Relaxed surfaces of AlFe5B4 (Pmmm)

Miller indices refer to the conventional cell with roughly a = 2.9 Å, b = 10.6 Å, c = 2.9 Å. A slab's termination, or an adsorbate's site, needn't be the most stable one. Unless it was free, the lattice is the bulk crystal's, which may come from another functional.

A (111) slab (6 Al, 24 B and 30 Fe atoms, net moment 61.4 μB), relaxed in r2SCAN:
60
Lattice="4.0804 0 0 2.0164 11.0188 0 0 0 24.993" pbc="T T F"
B 1.019 3.036 7.113
B 4.053 8.478 7.115
Fe 3.116 3.683 7.307
Fe 2.097 9.08 7.319
Al 4.123 10.646 7.442
Fe 1.072 5.12 7.532
B 5.147 7.293 7.648
B 2.107 1.845 7.687
Fe 4.162 1.243 7.787
Fe 3.127 6.637 7.781
B 2.063 8.03 9.032
B 3.086 2.565 9.05
Fe 1.064 3.261 9.247
Fe 4.124 8.662 9.253
Fe 3.117 4.755 9.491
Al 2.082 10.264 9.494
Fe 2.089 0.853 9.796
Fe 5.153 6.251 9.759
B 4.126 1.447 9.906
B 3.103 6.908 9.897
B 1.074 2.22 11.097
B 4.13 7.682 11.087
Fe 3.119 2.884 11.217
Fe 2.092 8.291 11.208
Fe 1.083 4.379 11.497
Al 4.13 9.886 11.495
Fe 4.153 0.458 11.795
Fe 3.127 5.868 11.773
B 2.112 1.065 11.905
B 5.168 6.528 11.898
B 3.136 1.847 13.095
B 2.111 7.31 13.088
Fe 1.096 2.507 13.22
Fe 4.151 7.916 13.198
Fe 3.141 3.995 13.496
Al 2.11 9.507 13.498
Fe 2.131 0.084 13.785
Fe 1.105 5.491 13.776
B 4.174 0.693 13.906
B 3.15 6.155 13.896
B 1.121 1.466 15.096
B 4.178 6.927 15.087
Fe 3.151 2.124 15.234
Fe 2.135 7.522 15.197
Fe 1.106 3.62 15.502
Al 4.158 9.129 15.499
Fe 3.16 5.114 15.746
Fe 2.115 10.731 15.74
B 1.138 5.81 15.943
B 2.16 0.345 15.961
Fe 1.097 1.738 17.212
Fe 4.141 7.132 17.206
B 3.157 1.082 17.345
B 2.117 6.53 17.306
Fe 3.152 3.255 17.461
Al 2.117 8.748 17.551
Fe 1.107 4.692 17.686
Fe 4.143 10.314 17.674
B 3.204 5.339 17.88
B 2.187 10.916 17.878

A (010) slab (1 Al, 4 B and 5 Fe atoms, net moment 11 μB), relaxed in r2SCAN with the first 3 atoms held:
10
Lattice="2.8684 0 0 0 2.9021 0 0 0 23.3592" pbc="T T F"
B 0 1.451 10.288
Fe 1.434 0 10.968
Fe 0 1.451 12.484
Al 0 0 7.051
Fe 1.434 1.451 8.656
B 0 0 9.315
Fe 1.434 0 13.97
B 0 1.451 14.687
B 0 0 15.754
Fe 1.434 1.451 16.184

A (101) slab (6 Al, 24 B and 30 Fe atoms, net moment 61.5 μB), relaxed in r2SCAN with the first 20 atoms held:
60
Lattice="4.0804 0 0 0 10.8283 0 0 0 25.3604" pbc="T T F"
B 1.08 3.218 11.15
Fe 3.12 3.898 11.15
Fe 1.08 5.414 11.15
Fe 3.12 6.93 11.15
B 1.08 7.61 11.15
Al 2.112 0 12.17
Fe 0.071 1.609 12.17
B 2.112 2.239 12.17
B 2.112 8.589 12.17
Fe 0.071 9.219 12.17
B 3.144 3.218 13.19
Fe 1.103 3.898 13.19
Fe 3.144 5.414 13.19
Fe 1.103 6.93 13.19
B 3.144 7.61 13.19
Al 0.095 0 14.21
Fe 2.135 1.609 14.21
B 0.095 2.239 14.21
B 0.095 8.589 14.21
Fe 2.135 9.219 14.21
B 1.027 3.299 7.082
Fe 1.063 5.414 7.133
B 1.027 7.529 7.082
Fe 3.123 3.964 7.152
Fe 3.123 6.865 7.152
B 2.111 2.22 7.851
B 2.111 8.608 7.851
Al 2.113 0 8.048
Fe 0.082 1.665 8.073
Fe 0.082 9.163 8.073
B 3.084 3.179 9.078
Fe 1.065 3.9 9.146
Fe 3.122 5.414 9.142
Fe 1.065 6.929 9.146
B 3.084 7.649 9.078
Al 0.059 0 10.102
Fe 2.09 1.624 10.125
B 0.044 2.24 10.129
B 0.044 8.588 10.129
Fe 2.09 9.204 10.125
B 1.126 3.226 15.227
Fe 3.154 3.892 15.247
Fe 3.154 6.936 15.247
B 1.126 7.602 15.227
Fe 1.113 5.414 15.254
Al 2.135 0 16.249
Fe 0.101 1.633 16.19
Fe 0.101 9.195 16.19
B 2.164 2.283 16.281
B 2.164 8.545 16.281
Fe 3.143 5.414 17.221
Fe 1.091 3.876 17.26
Fe 1.091 6.952 17.26
B 3.153 3.261 17.527
B 3.153 7.567 17.527
Fe 2.121 1.568 18.152
Fe 2.121 9.26 18.152
Al 0.098 0 18.347
B 0.163 2.184 18.257
B 0.163 8.645 18.257

A (041) slab (6 Al, 24 B and 30 Fe atoms, net moment 63.1 μB), relaxed in r2SCAN:
60
Lattice="2.9021 0 0 0 15.7764 0 0 0 24.7272" pbc="T T F"
B 1.451 5.239 7.145
B 0 13.149 7.169
Fe 1.451 1.624 7.438
Fe 1.451 7.396 7.352
Al 0 9.504 7.396
Fe 0 15.373 7.424
B 0 5.96 7.461
B 1.451 13.873 7.505
Fe 0 3.823 7.614
Fe 1.451 11.724 7.63
B 1.451 3.184 9.01
B 0 11.04 9.058
Fe 1.451 5.305 9.28
Fe 0 13.224 9.32
Al 0 7.419 9.418
Fe 1.451 15.302 9.39
Fe 0 1.639 9.485
Fe 1.451 9.577 9.635
B 0 3.849 9.754
B 1.451 11.727 9.79
B 1.451 1.044 10.977
B 0 8.959 11.062
Fe 1.451 3.187 11.168
Fe 0 11.141 11.277
Al 0 5.35 11.404
Fe 1.451 13.225 11.379
Fe 0 15.32 11.469
Fe 1.451 7.496 11.607
B 0 1.724 11.68
B 1.451 9.636 11.773
B 0 6.882 13.047
B 1.451 14.747 12.954
Fe 1.451 1.11 13.121
Al 0 3.256 13.323
Fe 0 9.062 13.258
Fe 1.451 11.157 13.348
Fe 0 13.241 13.451
Fe 1.451 5.419 13.559
B 1.451 7.562 13.75
B 0 15.424 13.665
B 1.451 12.655 14.938
B 0 4.757 14.973
Fe 1.451 14.806 15.092
Fe 0 6.967 15.242
Al 0 1.187 15.309
Fe 1.451 9.081 15.337
Fe 1.451 3.301 15.447
Fe 0 11.158 15.407
B 1.451 5.422 15.717
B 0 13.342 15.67
Fe 0 4.783 17.113
Fe 1.451 12.658 17.097
B 1.451 10.51 17.222
B 0 2.646 17.267
Fe 1.451 6.982 17.289
Fe 0 9.009 17.303
Al 0 14.878 17.331
Fe 1.451 1.21 17.376
B 1.451 3.367 17.582
B 0 11.234 17.558

A (121) slab (6 Al, 24 B and 30 Fe atoms, net moment 60 μB), relaxed in r2SCAN with the first 22 atoms held:
60
Lattice="4.0804 0 0 -0.0476 11.5715 0 0 0 25.414" pbc="T T F"
B 1.032 6.762 10.708
Al 0 10.133 10.888
B 3.096 1.932 11.068
Fe 1.056 2.569 11.308
Fe 2.088 0.067 11.455
B 0.048 0.656 11.678
Fe 3.096 3.987 11.843
B 2.064 7.318 12.008
Fe 0.024 7.908 12.23
Fe 1.056 5.406 12.377
B 3.096 6.042 12.617
Al 2.064 9.413 12.797
B 1.08 1.213 12.977
Fe 3.12 1.849 13.217
Fe 0.024 10.919 13.364
B 2.064 11.509 13.587
Fe 1.08 3.268 13.752
B 0.048 6.599 13.917
Fe 2.088 7.188 14.139
Fe 3.12 4.687 14.286
B 1.08 5.323 14.526
Al 0.048 8.694 14.706
Al -0.004 11.512 7.187
B 3.052 3.437 7.302
B 0.049 2.136 7.612
Fe 1.056 4.024 7.613
Fe 2.104 1.597 7.711
Fe 3.077 5.404 8.072
B 1.964 8.766 8.173
Fe 0.021 9.312 8.545
Fe 1.064 6.878 8.567
B 3.091 7.535 8.561
Al 2.048 10.834 8.863
B 1.01 2.632 9.141
Fe 3.079 3.283 9.449
Fe 0.032 0.801 9.567
B 2.061 1.366 9.775
Fe 1.045 4.714 9.939
B -0.01 8.02 10.064
Fe 2.043 8.628 10.324
Fe 3.077 6.15 10.443
B 3.141 0.486 14.882
Fe 1.096 1.109 15.126
Fe 2.071 10.215 15.243
B 0.057 10.803 15.546
Fe 3.129 2.529 15.644
B 2.116 5.893 15.838
Fe 1.099 3.944 16.127
Fe 0.063 6.448 16.108
B 3.163 4.585 16.407
Al 2.089 8.002 16.655
Fe 3.127 0.405 16.991
B 1.059 11.31 16.992
Fe 0.014 9.496 17.169
B 2.138 10.08 17.41
Fe 1.091 1.824 17.518
B 0.072 5.021 17.811
Fe 2.072 5.608 17.92
Fe 3.121 3.179 17.975
B 1.13 3.777 18.301

A (101) slab (12 Al, 48 B and 60 Fe atoms, net moment 123.3 μB), relaxed in r2SCAN:
120
Lattice="4.0804 0 0 0 21.6565 0 0 0 26.3804" pbc="T T F"
B 1.016 3.309 7.124
B 1.016 7.52 7.124
Fe 3.113 3.977 7.192
Fe 1.056 5.414 7.18
Fe 3.113 6.852 7.192
B 2.101 2.247 7.911
B 2.101 8.582 7.911
Al 2.107 0.029 8.048
Al 2.107 10.799 8.048
Fe 0.075 1.67 8.117
Fe 0.075 9.158 8.117
B 2.043 12.991 8.098
B 2.043 19.494 8.098
Fe 0.084 12.359 8.196
Fe 0.084 20.126 8.196
B 3.134 14.069 8.826
B 3.134 18.416 8.826
B 3.083 3.195 9.123
B 3.083 7.633 9.123
Fe 1.117 14.687 9.078
Fe 3.144 16.242 9.108
Fe 1.117 17.798 9.078
Fe 1.061 3.911 9.194
Fe 3.118 5.414 9.194
Fe 1.061 6.917 9.194
Al 0.066 0.018 10.139
Al 0.066 10.811 10.139
B 0.045 13.095 10.063
B 0.045 19.39 10.063
Fe 2.091 1.65 10.163
B 0.046 2.252 10.166
B 0.046 8.576 10.166
Fe 2.091 9.178 10.163
Fe 2.107 12.429 10.17
Fe 2.107 20.055 10.17
B 1.087 14.045 11.11
Fe 3.136 14.713 11.085
Fe 1.097 16.242 11.071
Fe 3.136 17.772 11.085
B 1.087 18.44 11.11
B 1.074 3.227 11.202
Fe 3.118 3.898 11.206
Fe 1.084 5.414 11.218
Fe 3.118 6.93 11.206
B 1.074 7.601 11.202
B 2.11 13.067 12.146
B 2.11 19.418 12.146
Al 2.113 0.005 12.17
Fe 0.075 1.623 12.199
B 2.113 2.239 12.204
B 2.113 8.589 12.204
Fe 0.075 9.205 12.199
Al 2.113 10.823 12.17
Fe 0.073 12.445 12.158
Fe 0.073 20.04 12.158
B 3.151 14.054 13.145
Fe 1.111 14.729 13.135
Fe 3.145 16.242 13.126
Fe 1.111 17.755 13.135
B 3.151 18.431 13.145
B 3.137 3.225 13.235
Fe 1.096 3.901 13.245
Fe 1.096 6.927 13.245
B 3.137 7.603 13.235
Fe 3.143 5.414 13.255
Fe 2.134 1.617 14.223
B 0.097 2.238 14.234
B 0.097 8.59 14.234
Fe 2.134 9.212 14.223
Al 0.094 10.833 14.21
Fe 2.132 12.451 14.181
B 0.094 13.068 14.177
B 0.094 19.417 14.177
Fe 2.132 20.034 14.181
Al 0.094 21.652 14.21
B 1.133 14.055 15.178
Fe 3.17 14.727 15.174
Fe 1.123 16.242 15.162
Fe 3.17 17.758 15.174
B 1.133 18.429 15.178
B 1.12 3.217 15.271
Fe 3.151 3.885 15.295
Fe 1.109 5.414 15.309
Fe 3.151 6.943 15.295
B 1.12 7.611 15.271
Fe 0.1 1.601 16.21
Fe 0.1 9.227 16.21
Al 2.141 10.846 16.241
Fe 0.116 12.478 16.217
B 2.161 13.08 16.215
B 2.161 19.405 16.215
Fe 0.116 20.007 16.217
Al 2.141 21.639 16.241
B 2.162 2.266 16.317
B 2.162 8.562 16.317
Fe 1.145 14.739 17.187
Fe 3.169 16.242 17.187
Fe 1.145 17.746 17.187
Fe 1.09 3.859 17.302
Fe 3.144 5.414 17.273
Fe 1.09 6.97 17.302
B 3.204 14.023 17.257
B 3.204 18.461 17.257
B 3.154 3.241 17.554
B 3.154 7.588 17.554
Fe 2.123 1.53 18.185
Fe 2.123 9.298 18.185
B 0.164 2.163 18.282
B 0.164 8.665 18.282
Al 0.1 10.858 18.332
Fe 2.132 12.499 18.263
Fe 2.132 19.986 18.263
Al 0.1 21.627 18.332
B 0.106 13.075 18.469
B 0.106 19.41 18.469
Fe 3.174 14.805 19.188
Fe 1.151 16.242 19.2
Fe 3.174 17.68 19.188
B 1.191 14.137 19.257
B 1.191 18.348 19.257
